Relaxed structures from a DFT study of interstitial P in InAl7N8 (Cm)

They can include metastable forms and reference structures, such as a clean host or a free molecule. Learned potentials proposed many of the starting structures, and made any amorphous part.

A periodic cell (Al56In8N64P, charge +1, atomic moments summing to 1.2 μB), relaxed in r2SCAN:
129
Lattice="-10.1702 -6.3149 -0.003 10.1702 -6.3149 0.003 0.0301 -6.3149 10.9582" pbc="T T T"
N -2.938 -9.455 0.025
Al 0.008 -9.492 0.009
N 1.924 -9.463 0
In -5.063 -9.421 0.011
Al -5.95 -6.314 0.021
In -0.07 -6.314 0.028
N 2.079 -6.315 0.005
Al 5.058 -6.314 0.032
N 7.019 -6.314 0.019
In -5.063 -3.206 0.01
N -2.938 -3.173 0.025
N 1.924 -3.166 0
Al 0.008 -3.136 0.009
N -2.559 -6.314 0.69
Al -2.532 -11.071 0.945
Al 2.543 -7.881 0.947
Al 7.639 -7.872 0.949
Al 2.543 -4.748 0.947
N -0.638 -10.952 1.004
Al 2.443 -10.959 1.018
Al -7.727 -7.985 1.014
N 4.431 -7.794 0.994
N 4.431 -4.834 0.994
N -0.638 -1.676 1.004
N -0.518 -8.081 1.057
N -5.877 -7.834 1.078
N -5.878 -4.793 1.079
N -0.518 -4.547 1.057
Al -2.358 -8.089 1.173
Al -2.358 -4.538 1.174
N -3.175 -11.066 2.75
Al 5.07 -7.88 2.743
Al 5.07 -4.749 2.743
Al 5.057 -11.065 2.774
Al -0.038 -11.033 2.773
N 1.862 -11.026 2.802
N -8.308 -7.918 2.799
Al -5.113 -7.879 2.771
N -3.199 -7.921 2.84
Al 0.054 -7.921 2.798
N 1.947 -7.912 2.779
N 6.996 -7.878 2.753
Al 10.132 -7.911 2.776
N -3.199 -4.708 2.84
Al 0.054 -4.708 2.798
N 1.947 -4.717 2.779
N -0.725 -9.469 3.533
N -5.806 -6.314 3.53
N 4.394 -6.315 3.511
N -0.725 -3.159 3.534
Al -2.505 -12.629 3.633
N -0.592 -12.629 3.665
Al 2.474 -12.629 3.664
Al -7.57 -9.474 3.665
N -5.662 -9.476 3.667
Al -2.613 -9.494 3.691
Al 2.6 -9.47 3.668
N 4.508 -9.468 3.67
Al 7.558 -9.45 3.694
Al -2.498 -6.314 3.659
N -0.568 -6.314 3.655
Al 2.516 -6.315 3.659
N -2.955 -12.63 5.462
Al -0.006 -12.63 5.508
N 1.941 -12.63 5.512
In -10.144 -9.473 5.476
N -8.042 -9.463 5.484
Al -5.108 -9.469 5.508
N -3.162 -9.459 5.498
In 0.026 -9.473 5.479
N 2.128 -9.482 5.487
Al 5.061 -9.475 5.512
N 7.008 -9.486 5.501
In -5.068 -6.315 5.481
N -2.961 -6.315 5.49
Al -0.024 -6.315 5.511
N 1.93 -6.315 5.501
In 5.1 -6.315 5.47
Al -2.519 -14.246 6.342
Al -2.52 -11.014 6.342
Al 2.572 -14.206 6.435
Al 2.572 -11.053 6.435
Al 7.63 -11.055 6.436
Al -7.622 -11.044 6.41
Al -2.54 -7.889 6.433
Al 2.548 -7.901 6.413
N -0.648 -14.093 6.488
N -0.649 -11.167 6.488
N -5.75 -10.937 6.466
N 4.445 -10.936 6.501
N -5.725 -8.008 6.499
N 4.42 -8.008 6.469
N -0.665 -7.784 6.479
N -0.665 -4.846 6.48
N -3.171 -14.267 8.119
N -3.17 -10.993 8.119
Al 0.047 -14.208 8.219
N 1.942 -14.195 8.239
Al 5.091 -14.228 8.245
Al 0.046 -11.052 8.219
N 1.942 -11.065 8.239
Al 10.145 -11.052 8.217
N -8.295 -11.038 8.207
Al -5.11 -11.035 8.2
Al 5.092 -11.031 8.246
Al -0.025 -7.893 8.213
N 1.875 -7.908 8.21
Al 5.06 -7.909 8.203
N 7.011 -11.03 8.255
N -3.16 -7.915 8.252
Al -2.443 -12.63 8.653
Al -7.687 -12.63 8.996
N -5.812 -12.629 9.024
N -0.636 -12.63 8.97
N -5.764 -9.487 9.009
N 4.407 -9.458 9.012
N -0.678 -6.315 8.996
Al -2.477 -15.774 9.124
N -0.564 -15.777 9.135
Al 2.516 -15.789 9.121
Al 2.603 -12.63 9.144
N 4.527 -12.63 9.145
Al 7.589 -12.63 9.13
Al -2.477 -9.486 9.123
N -0.564 -9.482 9.135
Al 2.517 -9.471 9.121
P -3.672 -12.627 10.55
In -10.115 -12.629 10.938
N -7.934 -12.629 10.948

A periodic cell (Al56In8N64P, charge +3), relaxed in r2SCAN:
129
Lattice="-10.1702 -6.3149 -0.003 10.1702 -6.3149 0.003 0.0301 -6.3149 10.9582" pbc="T T T"
N -2.928 -9.473 0.005
Al -0.025 -9.472 0.031
N 1.924 -9.472 0.027
N -8.08 -6.34 0.014
Al -5.114 -6.335 0.009
N -3.154 -6.336 0.012
N 2.091 -6.29 0.017
Al 5.056 -6.294 0.013
N 7.017 -6.295 0.015
N 1.98 -3.158 0.03
Al 2.531 -11.057 0.95
Al -7.548 -7.883 0.948
Al 7.422 -7.86 0.946
Al -2.749 -4.771 0.942
Al -2.53 -11.037 0.969
N -0.641 -10.957 1.034
N -0.642 -7.987 1.034
Al -2.531 -7.907 0.969
Al 2.531 -7.888 0.95
N -5.696 -7.788 1.012
N 4.412 -7.758 0.992
N -5.759 -4.872 0.988
N 4.474 -4.841 1.016
Al 2.623 -4.747 0.95
N -0.67 -4.499 1.137
N -0.671 -1.817 1.138
P -1.284 -3.159 2.034
Al 4.995 -7.792 2.739
Al -5.176 -4.838 2.735
Al 0.234 -14.045 2.849
Al -5.064 -11.055 2.766
N -3.152 -11.056 2.768
Al 0.024 -11.007 2.775
N 1.948 -11.03 2.776
N -8.135 -7.877 2.759
Al -5.065 -7.89 2.766
N -3.152 -7.889 2.768
Al 0.024 -7.939 2.775
N 1.948 -7.915 2.776
N 6.887 -7.776 2.78
N -3.284 -4.854 2.775
Al 0.234 -4.901 2.849
N 2.035 -4.753 2.762
N -0.36 -3.158 3.392
N -0.686 -9.473 3.537
Al 6.95 -9.473 3.629
N -5.781 -6.352 3.556
N 4.389 -6.279 3.559
Al -2.497 -12.598 3.67
N -0.55 -12.607 3.683
Al 2.547 -12.604 3.696
Al -7.516 -9.472 3.67
N -5.621 -9.472 3.672
Al -2.579 -9.473 3.667
Al 2.629 -9.472 3.662
N 4.631 -9.472 3.662
Al -2.497 -6.347 3.67
N -0.551 -6.338 3.682
Al 2.546 -6.341 3.696
In 0.003 -15.787 5.518
In -5.042 -12.617 5.5
N -2.936 -12.62 5.49
Al 0.003 -12.611 5.546
N 1.943 -12.629 5.514
N -8.063 -9.472 5.469
Al -5.072 -9.472 5.524
N -3.126 -9.472 5.51
In 0.054 -9.473 5.486
N 2.176 -9.473 5.484
N 6.997 -9.473 5.504
In -5.041 -6.328 5.5
N -2.936 -6.325 5.49
Al 0.002 -6.334 5.546
N 1.942 -6.315 5.514
Al 5.029 -9.473 5.594
Al -2.535 -14.199 6.427
Al 2.565 -14.213 6.437
Al 2.567 -11.058 6.447
Al 7.635 -11.061 6.43
Al -7.605 -11.047 6.434
Al -2.516 -11.042 6.439
Al -2.516 -7.903 6.439
Al 2.567 -7.886 6.447
N -0.656 -14.091 6.486
N -0.636 -11.15 6.503
N 4.437 -10.959 6.512
N -5.734 -10.931 6.49
N -5.734 -8.013 6.49
N 4.437 -7.985 6.512
N -0.636 -7.795 6.503
N -0.656 -4.854 6.486
N -3.156 -14.226 8.236
Al 0.004 -14.19 8.238
N 1.91 -14.183 8.243
Al 5.082 -14.228 8.231
N -8.261 -11.076 8.24
Al 0.018 -11.067 8.227
Al 10.174 -11.07 8.241
Al -5.088 -11.031 8.228
N -3.169 -11.033 8.241
Al 5.102 -11.04 8.245
N 7.015 -11.034 8.239
N -3.169 -7.912 8.241
Al 0.018 -7.877 8.228
Al 5.101 -7.905 8.245
N 1.923 -11.06 8.252
N 1.924 -7.885 8.253
N -0.699 -12.611 9.015
N -5.803 -9.472 8.98
N 4.42 -9.472 9.005
N -0.699 -6.334 9.016
Al -2.472 -15.788 9.125
N -0.553 -15.787 9.142
Al 2.483 -15.787 9.118
Al -7.567 -12.632 9.123
N -5.649 -12.629 9.143
Al -2.593 -12.629 9.112
Al 2.604 -12.627 9.126
N 4.521 -12.63 9.146
Al 7.578 -12.632 9.115
Al -2.507 -9.473 9.116
Al 2.551 -9.473 9.108
N -0.564 -9.473 9.152
In -5.003 -15.787 10.944
In 5.035 -15.787 10.931
In 0.023 -12.643 10.945
In 10.193 -12.618 10.948
N -2.999 -9.473 10.942
Al 0.154 -9.473 10.86

A periodic cell (Al56In8N64P, charge +5), relaxed in r2SCAN:
129
Lattice="-10.1702 -6.3149 -0.003 10.1702 -6.3149 0.003 0.0301 -6.3149 10.9582" pbc="T T T"
N -2.933 -9.463 0.004
N 1.981 -9.464 0.024
N -8.001 -6.315 0.001
Al -5.092 -6.315 0.024
N -3.127 -6.316 0.009
N -2.932 -3.168 0.005
N 1.98 -3.167 0.024
N 7.17 -6.314 0.124
Al -2.336 -10.984 0.838
Al 7.832 -7.96 0.84
Al -7.597 -7.88 0.95
Al -2.496 -7.874 0.935
Al -2.495 -4.757 0.936
Al 2.574 -11.065 0.954
N -0.54 -10.921 0.985
N -0.596 -7.997 1
Al 2.494 -7.961 1.012
N -5.719 -7.804 1.009
N -5.718 -4.827 1.009
Al 2.492 -4.671 1.009
N -0.595 -4.634 0.999
N -0.542 -1.708 0.985
N 4.534 -7.699 1.082
N 4.532 -4.932 1.08
Al 5.954 -6.31 1.514
Al 0.008 -10.996 2.727
N -3.159 -7.89 2.741
Al -5.073 -7.844 2.741
Al -5.072 -4.79 2.742
N -3.158 -4.744 2.742
Al 0.007 -1.635 2.727
N -3.183 -11.304 2.77
N 1.889 -11.061 2.772
N -8.282 -7.883 2.768
Al -0.011 -7.911 2.76
N 1.934 -7.931 2.792
N 6.985 -7.642 2.773
Al -0.01 -4.721 2.76
N 1.938 -4.7 2.793
Al -5.328 -10.957 2.914
Al 4.862 -7.991 2.917
N -0.729 -9.487 3.511
N -5.783 -6.317 3.517
N 4.372 -6.318 3.523
N -0.727 -3.144 3.51
N -0.802 -12.631 3.613
P -2.484 -12.63 3.658
Al 2.515 -12.63 3.656
N 4.486 -9.556 3.707
Al 2.55 -9.531 3.692
Al 7.59 -9.538 3.691
Al -7.623 -9.412 3.69
N -5.687 -9.39 3.704
Al -2.582 -9.412 3.686
Al -2.474 -6.317 3.658
N -0.546 -6.316 3.663
Al 2.429 -6.317 3.694
N -2.944 -12.63 5.246
N 1.901 -12.63 5.477
N -8.06 -9.479 5.489
N -3.161 -9.47 5.484
In 0.012 -9.458 5.483
N 2.112 -9.467 5.492
N 7.009 -9.477 5.487
Al -5.104 -9.441 5.548
In -5.062 -6.316 5.474
N -2.954 -6.317 5.474
Al -0.011 -6.316 5.531
N 1.951 -6.316 5.521
In 5.06 -6.315 5.519
In 0.01 -3.173 5.484
Al -0.018 -12.631 5.552
Al 5.066 -9.506 5.552
Al -2.528 -14.254 6.406
Al 2.544 -14.218 6.41
Al 7.647 -11.074 6.447
Al -7.619 -11.046 6.447
Al -2.527 -11.007 6.406
Al 2.544 -11.043 6.411
Al -2.523 -7.873 6.444
N -0.683 -14.094 6.458
N -0.682 -11.166 6.458
N 4.417 -10.954 6.489
N -5.721 -10.927 6.489
N -5.753 -7.993 6.486
N 4.45 -8.018 6.492
Al 2.552 -7.899 6.451
N -0.651 -7.782 6.495
N -0.651 -4.85 6.495
N -3.154 -14.216 8.198
Al -0.024 -14.212 8.206
N 1.879 -14.224 8.2
N -8.239 -11.073 8.247
Al -5.073 -11.032 8.242
N -3.154 -11.046 8.198
Al -0.023 -11.049 8.205
N 1.878 -11.037 8.201
Al 5.083 -11.03 8.214
Al -5.086 -7.918 8.21
Al 0.015 -7.871 8.233
Al 5.098 -7.913 8.245
Al 0.015 -4.76 8.232
N 6.992 -11.043 8.256
N -3.178 -7.904 8.253
N 1.932 -7.874 8.251
Al 2.487 -12.631 8.937
N -0.665 -12.63 8.981
N 4.414 -12.631 9.019
N -5.765 -9.459 9.014
N 4.406 -9.488 9.018
N -0.7 -6.316 9.005
Al -2.467 -15.786 9.102
N -0.553 -15.79 9.134
Al 2.517 -15.794 9.111
Al -7.533 -12.63 9.122
N -5.616 -12.63 9.136
Al -2.568 -12.631 9.11
Al 7.587 -12.631 9.132
Al -2.467 -9.476 9.102
N -0.554 -9.471 9.134
Al 2.517 -9.467 9.111
Al 4.209 -12.631 10.805
In -5.008 -15.798 10.948
In -10.055 -12.63 10.906
In 0.067 -12.631 10.919
N 2.306 -12.631 10.945
In -5.009 -9.463 10.948
Al 0.067 -15.762 10.952
Al 0.066 -9.498 10.952

A periodic cell (Al56In8N64P, atomic moments summing to 0.5 μB), relaxed in r2SCAN:
129
Lattice="-10.1702 -6.3149 -0.003 10.1702 -6.3149 0.003 0.0301 -6.3149 10.9582" pbc="T T T"
N -2.937 -9.455 0.017
Al 0.007 -9.501 0.005
In -5.063 -9.407 0.013
Al -5.84 -6.315 0.049
In -0.152 -6.315 0.027
N 2.045 -6.315 0.002
Al 5.044 -6.314 0.028
N 7.007 -6.315 0.012
In -5.063 -3.221 0.013
N -2.937 -3.175 0.017
Al 0.006 -3.128 0.005
N -2.423 -6.316 0.674
Al -2.537 -11.069 0.934
Al 2.52 -7.88 0.937
Al 7.634 -7.876 0.937
Al 2.52 -4.749 0.937
N -0.645 -10.962 0.997
Al 2.44 -10.971 1.009
Al -7.73 -7.973 1.006
N 4.417 -7.796 0.986
N 4.416 -4.832 0.986
N -0.645 -1.667 0.997
N -0.494 -8.116 1.07
N -5.901 -7.852 1.1
N -5.901 -4.776 1.1
N -0.495 -4.513 1.071
Al -2.349 -8.066 1.162
Al -2.35 -4.565 1.162
N -3.182 -11.068 2.739
Al 5.061 -7.882 2.734
N 6.989 -7.878 2.742
Al 5.061 -4.748 2.734
Al 5.056 -11.061 2.773
Al -0.046 -11.033 2.766
N 1.852 -11.028 2.801
N -8.319 -7.917 2.798
Al -5.114 -7.884 2.771
N -3.206 -7.93 2.834
Al 0.056 -7.928 2.796
N 1.949 -7.913 2.782
Al 10.124 -7.912 2.769
N -3.206 -4.7 2.833
Al 0.056 -4.702 2.797
N 1.949 -4.717 2.783
N -0.729 -9.474 3.536
N -5.808 -6.315 3.532
N 4.394 -6.315 3.508
N -0.729 -3.156 3.537
Al -2.511 -12.63 3.62
Al -2.503 -6.315 3.628
N -0.598 -12.63 3.657
Al 2.471 -12.63 3.658
Al -7.572 -9.471 3.661
N -5.666 -9.48 3.67
Al -2.616 -9.494 3.68
Al 2.599 -9.473 3.664
N 4.504 -9.464 3.673
Al 7.554 -9.451 3.683
N -0.568 -6.315 3.65
Al 2.516 -6.315 3.657
N -2.954 -12.631 5.447
Al -0.008 -12.63 5.498
N 1.941 -12.63 5.508
In -10.143 -9.475 5.473
N -8.042 -9.465 5.483
Al -5.107 -9.472 5.506
N -3.163 -9.458 5.485
In 0.027 -9.471 5.476
N 2.128 -9.48 5.486
Al 5.063 -9.473 5.509
N 7.007 -9.488 5.488
In -5.066 -6.315 5.479
N -2.96 -6.316 5.475
Al -0.029 -6.315 5.505
N 1.928 -6.315 5.498
In 5.101 -6.315 5.468
Al -2.516 -14.247 6.332
Al -2.516 -11.014 6.332
Al 2.568 -14.206 6.433
Al 2.568 -11.053 6.433
Al 7.626 -11.056 6.425
Al -7.621 -11.047 6.412
Al -2.544 -7.89 6.423
Al 2.549 -7.898 6.415
N -0.644 -14.095 6.473
N -0.644 -11.165 6.473
N -5.752 -10.937 6.462
N 4.443 -10.936 6.498
N -5.728 -8.009 6.495
N 4.418 -8.008 6.466
N -0.667 -7.783 6.475
N -0.668 -4.847 6.476
N -3.17 -14.289 8.082
N -3.17 -10.972 8.081
Al 0.033 -14.202 8.213
N 1.936 -14.198 8.235
Al 5.086 -14.229 8.245
Al 0.033 -11.058 8.213
N 1.935 -11.062 8.235
Al 10.144 -11.054 8.214
N -8.296 -11.043 8.207
Al -5.099 -11.041 8.199
Al 5.086 -11.03 8.245
N 7.005 -11.034 8.246
N -3.166 -7.911 8.243
Al -0.026 -7.891 8.21
N 1.874 -7.902 8.21
Al 5.071 -7.904 8.202
Al -2.496 -12.63 8.68
N -0.656 -12.63 8.942
Al -7.666 -12.63 9.015
N -5.803 -12.63 9.016
N -5.765 -9.489 9.007
N 4.405 -9.456 9.01
N -0.687 -6.315 8.989
Al -2.484 -15.768 9.111
N -0.568 -15.779 9.127
Al 2.514 -15.792 9.118
Al 2.583 -12.63 9.148
N 4.513 -12.629 9.141
Al 7.582 -12.63 9.125
Al -2.484 -9.493 9.11
N -0.568 -9.48 9.127
Al 2.515 -9.467 9.118
P -3.625 -12.629 10.559
N 1.95 -15.786 10.949
In -10.109 -12.63 10.927
N -7.937 -12.63 10.948
N 1.95 -9.473 10.95

A periodic cell (Al56In8N64P, charge +2, atomic moments summing to 0.6 μB), relaxed in r2SCAN:
129
Lattice="-10.1702 -6.3149 -0.003 10.1702 -6.3149 0.003 0.0301 -6.3149 10.9582" pbc="T T T"
In -5.073 -9.452 0.014
Al 0.016 -9.485 0.018
N 1.937 -9.464 0.008
N -2.942 -9.449 0.035
Al -6.002 -6.362 0.018
In -0.031 -6.312 0.02
N 2.097 -6.32 0.004
Al 5.067 -6.319 0.032
N 7.029 -6.317 0.025
In -5.061 -3.188 -0.001
N -2.94 -3.185 0.016
N 1.921 -3.179 0.004
Al 0.005 -3.147 0.014
N -2.679 -6.335 0.62
Al -2.528 -11.08 0.958
Al 2.474 -10.965 1.01
N -0.636 -10.943 1.006
Al -7.74 -8.006 1.027
Al 2.556 -7.881 0.953
Al 7.643 -7.881 0.952
N 4.44 -7.797 0.998
N -5.809 -4.84 1.028
Al 2.549 -4.756 0.953
N 4.435 -4.849 1.003
N -0.542 -4.572 1.05
N -0.633 -1.684 1.008
N -0.537 -8.054 1.055
N -5.879 -7.856 1.082
Al -2.373 -4.554 1.147
Al -2.361 -8.112 1.214
Al 5.079 -7.884 2.746
N -3.172 -11.067 2.759
Al -0.026 -11.032 2.773
N 1.883 -11.029 2.788
N -8.309 -7.922 2.806
Al -5.116 -7.887 2.779
Al 0.059 -7.914 2.803
N 1.948 -7.913 2.776
N 7.002 -7.881 2.758
Al 10.132 -7.913 2.783
Al -5.1 -4.767 2.759
Al 5.072 -4.754 2.751
N -3.186 -4.728 2.823
Al 0.048 -4.713 2.797
N 1.942 -4.72 2.776
N -3.199 -7.918 2.855
N -0.72 -9.468 3.53
N -5.805 -6.318 3.525
N 4.395 -6.321 3.511
N -0.724 -3.164 3.536
Al -2.5 -12.631 3.639
N -0.586 -12.626 3.67
Al 2.476 -12.633 3.666
Al -7.573 -9.479 3.67
N -5.664 -9.482 3.67
Al -2.608 -9.497 3.7
Al 2.607 -9.472 3.664
N 4.517 -9.482 3.655
Al 7.563 -9.457 3.689
Al -2.489 -6.317 3.679
N -0.565 -6.316 3.661
Al 2.515 -6.315 3.659
N -2.955 -12.623 5.477
Al -0.004 -12.625 5.514
N 1.94 -12.627 5.513
In -10.144 -9.468 5.479
N -8.043 -9.459 5.488
Al -5.111 -9.463 5.509
In 0.03 -9.469 5.479
N 2.133 -9.482 5.482
Al 5.06 -9.479 5.503
N 7.009 -9.482 5.507
N -3.163 -9.446 5.501
In -5.065 -6.312 5.477
N -2.959 -6.307 5.499
Al -0.018 -6.31 5.516
N 1.935 -6.313 5.502
In 5.097 -6.309 5.465
Al -2.521 -14.242 6.337
Al -2.523 -10.991 6.333
Al 2.576 -14.203 6.434
Al 2.579 -11.052 6.432
Al 7.638 -11.052 6.443
Al -7.622 -11.041 6.409
Al -2.533 -7.879 6.438
Al 2.548 -7.899 6.407
N -0.658 -14.088 6.5
N -0.654 -11.162 6.497
N -5.748 -10.935 6.467
N 4.452 -10.934 6.501
N -5.722 -8.002 6.497
N 4.425 -8.006 6.464
N -0.657 -7.781 6.483
N -0.66 -4.84 6.486
N -3.171 -10.97 8.128
N -3.174 -14.236 8.172
Al 0.061 -14.207 8.221
N 1.949 -14.191 8.24
Al 5.099 -14.218 8.241
N 1.955 -11.06 8.238
N -8.286 -11.032 8.21
Al -5.108 -11.016 8.193
Al 0.069 -11.034 8.217
Al 5.097 -11.031 8.244
Al 10.153 -11.048 8.221
Al -0.016 -7.885 8.216
N 1.891 -7.901 8.211
Al 5.04 -7.919 8.193
N 7.018 -11.019 8.263
N -3.153 -7.904 8.254
Al -2.374 -12.573 8.564
Al -7.694 -12.621 8.996
N -5.788 -12.617 9.048
N -0.607 -12.617 8.97
N -5.76 -9.476 9.004
N 4.408 -9.458 9.015
N -0.667 -6.309 9.002
Al -2.459 -15.785 9.139
N -0.554 -15.769 9.144
Al 2.522 -15.782 9.121
Al 2.617 -12.627 9.14
N 4.537 -12.625 9.147
Al 7.598 -12.624 9.135
Al -2.463 -9.465 9.123
N -0.553 -9.476 9.137
Al 2.517 -9.471 9.125
P -3.651 -12.921 10.433
In -10.119 -12.629 10.948
N -7.932 -12.64 10.949

A periodic cell (Al56In8N64P, charge +4, atomic moments summing to 0.7 μB), relaxed in r2SCAN:
129
Lattice="-10.1702 -6.3149 -0.003 10.1702 -6.3149 0.003 0.0301 -6.3149 10.9582" pbc="T T T"
N -2.924 -9.472 0.005
Al 0.019 -9.472 0.039
N 2.072 -9.472 0.046
N -8.042 -6.333 0.021
In -0.016 -6.3 -0.001
N 2.128 -6.297 0.025
In -0.016 -0.015 -0.001
N -2.885 -3.157 0.189
Al 2.568 -11.098 0.988
Al -2.51 -11.02 0.97
N -0.617 -10.953 1.019
N -0.617 -7.991 1.02
Al -7.571 -7.901 0.973
Al -2.51 -7.924 0.97
N -5.724 -7.809 1.032
Al 2.567 -7.846 0.988
N 4.671 -7.737 1.026
Al 6.803 -7.712 1.022
N -5.499 -4.892 1.021
Al -3.368 -4.918 1.018
N 4.447 -4.82 1.036
Al 2.6 -4.729 0.977
N -0.563 -4.445 0.999
N -0.563 -1.871 1
P -1.54 -3.158 1.291
Al 0.074 -14.202 2.833
Al -5.064 -11.055 2.772
N -3.149 -11.068 2.767
Al 0.025 -11.031 2.767
N 1.958 -11.045 2.767
N -8.235 -7.921 2.762
Al -5.064 -7.89 2.771
N -3.149 -7.877 2.767
Al 0.025 -7.914 2.767
N 1.958 -7.9 2.767
Al 0.074 -4.742 2.833
N 1.935 -4.708 2.765
Al 5.002 -11.079 2.905
Al 5.002 -7.865 2.906
N 6.925 -7.848 2.856
N -3.245 -4.781 2.852
N -0.674 -9.472 3.518
N -5.806 -6.351 3.544
N 4.365 -6.278 3.547
N -0.727 -3.157 3.485
Al -2.473 -12.6 3.684
N -0.552 -12.636 3.651
Al 2.497 -12.647 3.687
Al -7.531 -9.472 3.671
N -5.626 -9.472 3.672
Al -2.569 -9.472 3.669
Al 2.571 -9.472 3.687
N 4.482 -9.472 3.703
Al 7.528 -9.472 3.705
Al -2.473 -6.344 3.685
N -0.552 -6.308 3.651
Al 2.497 -6.298 3.687
In 0.033 -15.787 5.507
In -5.044 -12.62 5.493
N -2.936 -12.619 5.501
Al 0.005 -12.629 5.525
N 1.943 -12.632 5.512
N -8.035 -9.473 5.481
Al -5.07 -9.472 5.518
N -3.121 -9.472 5.519
In 0.025 -9.473 5.487
N 2.13 -9.473 5.498
N 7.031 -9.473 5.525
In -5.044 -6.325 5.492
N -2.936 -6.326 5.501
Al 0.005 -6.315 5.525
N 1.943 -6.313 5.512
Al 5.08 -9.473 5.556
Al -2.512 -14.202 6.438
Al 2.574 -14.204 6.432
Al -7.596 -11.056 6.429
Al 2.572 -11.054 6.427
Al 7.658 -11.058 6.44
Al -2.508 -11.046 6.443
Al -2.508 -7.899 6.444
Al 2.572 -7.891 6.427
N -0.637 -14.095 6.492
N -0.638 -11.168 6.489
N -5.72 -10.934 6.487
N 4.448 -10.946 6.49
N -5.72 -8.011 6.487
N 4.448 -7.999 6.49
N -0.637 -7.777 6.488
N -0.637 -4.849 6.492
N -3.134 -14.225 8.239
Al 0.012 -14.188 8.237
N 1.919 -14.183 8.241
N -8.251 -11.077 8.238
Al -5.063 -11.051 8.206
Al 0.039 -11.081 8.199
N 1.941 -11.061 8.242
Al 5.129 -11.031 8.21
N 7.036 -11.036 8.242
Al -5.063 -7.895 8.206
Al 0.039 -7.865 8.199
N 1.941 -7.885 8.242
Al 5.128 -7.915 8.21
Al 0.011 -4.757 8.236
N -3.149 -11.025 8.285
N -3.149 -7.921 8.285
N -5.783 -9.473 8.92
N -0.677 -12.609 9.016
N 4.469 -9.473 8.988
N -0.677 -6.336 9.017
Al -2.451 -15.787 9.132
Al 2.476 -15.788 9.075
Al -7.572 -12.637 9.109
N -5.657 -12.637 9.108
Al -2.566 -12.644 9.12
Al 2.599 -12.623 9.112
N 4.513 -12.623 9.112
Al 7.605 -12.617 9.123
Al -2.434 -9.473 9.103
N -0.53 -9.473 9.114
Al 2.614 -9.473 9.06
N -0.515 -15.787 9.161
Al 0.33 -9.473 10.751
In -5.001 -15.787 10.947
In 4.82 -15.786 10.875
Al -5.138 -12.765 10.901
N -3.18 -12.721 10.947
Al 5.033 -12.495 10.905
N 2.122 -9.473 10.938
N 6.99 -12.539 10.95

A periodic cell (Al28In4N32P, charge -1), relaxed in r2SCAN:
65
Lattice="-5.0701 6.3149 5.4776 5.0701 6.3149 -5.4776 -5.1002 6.3149 -5.4806" pbc="T T T"
Al -0.043 11.007 -8.129
N -0.672 9.405 -7.403
Al -2.546 9.414 -7.265
Al -2.465 12.626 -7.318
N -0.57 12.643 -7.305
P 2.091 6.563 -5.597
In 0.13 9.316 -5.475
Al -5.035 9.52 -5.477
N -3.125 9.457 -5.467
N 2.224 9.602 -5.482
In -4.989 12.624 -5.52
N -2.888 12.628 -5.481
N -3.253 15.751 -5.518
Al -2.46 11.002 -4.611
Al -2.469 14.273 -4.63
Al -2.639 7.898 -4.501
N -5.686 10.971 -4.478
N -0.586 11.095 -4.542
N -5.707 14.256 -4.461
N -0.777 7.756 -4.438
N -5.557 8.095 -4.417
Al 2.759 8.212 -4.351
N -5.661 17.186 -4.427
N -3.112 14.292 -2.861
Al 0.051 4.766 -2.838
Al 0.007 7.856 -2.756
N -3.131 11.004 -2.814
Al 0.06 11.025 -2.797
Al -5.024 7.925 -2.66
N -3.147 7.901 -2.673
N 1.943 7.919 -2.676
Al -5.066 11.049 -2.725
Al -5.046 14.178 -2.717
N -3.257 4.73 -2.622
N 2.006 4.687 -2.594
Al -2.429 12.646 -2.218
N -0.558 12.628 -2.112
N -0.656 6.295 -1.98
Al -2.423 3.19 -1.863
N -5.764 9.492 -1.936
N -0.549 9.47 -1.862
Al -7.644 12.623 -1.862
N -0.508 3.152 -1.822
Al -2.557 6.299 -1.826
Al -7.659 9.506 -1.789
Al -2.447 9.467 -1.846
N -5.735 12.601 -1.823
Al -5.052 6.307 0.013
N -3.107 6.323 0.017
N -2.833 9.367 -0.018
Al -0.052 9.41 0.006
In -4.968 9.6 0.013
N -8.089 12.61 -0.002
In -0.185 12.635 -0.035
Al -5.672 12.442 0.137
N -4.038 11.765 0.538
Al -2.456 4.817 0.937
N -5.663 7.807 0.939
Al -2.469 7.84 0.944
Al -7.914 10.969 1.001
Al -2.481 10.875 1.065
N -6.145 10.9 1.165
N -3.12 4.733 2.727
Al -5.011 7.922 2.685
N -3.121 7.884 2.736

A periodic cell (Al28In4N32P, charge -1), relaxed in r2SCAN:
65
Lattice="-5.0701 6.3149 5.4776 5.0701 6.3149 -5.4776 -5.1002 6.3149 -5.4806" pbc="T T T"
Al -0.025 11.056 -8.168
N -0.688 9.498 -7.377
Al -2.475 12.666 -7.263
N -0.576 12.671 -7.274
Al -2.59 9.506 -7.242
P -3.13 16.25 -5.645
N 1.949 6.342 -5.404
Al 0.04 6.414 -5.405
N -2.846 6.519 -5.432
Al -5.083 9.495 -5.406
N -3.138 9.528 -5.403
In 0.089 9.53 -5.439
N 2.188 9.514 -5.423
N -2.872 12.54 -5.437
Al -0.084 12.637 -5.406
In -4.994 12.795 -5.411
N -3.95 14.964 -4.986
Al 2.618 7.883 -4.548
N -5.68 7.961 -4.492
Al -2.474 8.032 -4.479
N -5.692 11.007 -4.487
Al -2.491 11.031 -4.466
N -0.603 7.869 -4.41
N -0.629 11.164 -4.388
N -5.885 17.26 -4.364
Al -2.327 5.117 -4.29
Al -2.542 14.03 -4.339
N -6.11 14.146 -4.26
Al -5.031 7.899 -2.75
N -3.145 7.934 -2.696
Al 0.012 7.938 -2.656
N 1.951 7.897 -2.746
Al -5.033 11.116 -2.742
N -3.146 11.083 -2.678
Al -5.078 14.261 -2.715
N -3.153 4.805 -2.616
Al 0.05 4.812 -2.593
N 1.924 4.789 -2.609
Al 0.043 11.067 -2.641
N -3.129 14.196 -2.537
Al -7.502 9.551 -2.191
N -5.641 9.503 -2.072
N -0.693 6.379 -1.874
N -0.665 12.621 -1.874
Al -2.469 3.192 -1.783
N -0.572 3.212 -1.769
Al -2.573 9.505 -1.786
N -0.672 9.485 -1.763
Al -7.527 12.711 -1.811
N -5.614 12.653 -1.757
Al -2.588 6.402 -1.731
Al -2.539 12.611 -1.722
N -3.245 6.348 0.024
In -5.298 9.559 0.005
In -10.014 12.483 0.049
N -3.053 9.497 0.06
Al -0.501 9.345 0.19
Al -2.465 4.852 0.893
Al -2.789 7.881 1.049
Al -2.642 11.086 1.036
N -5.729 7.805 1.09
N -5.549 11.308 1.135
N -3.095 4.885 2.647
Al -5.111 7.906 2.866
N -3.248 7.939 2.889
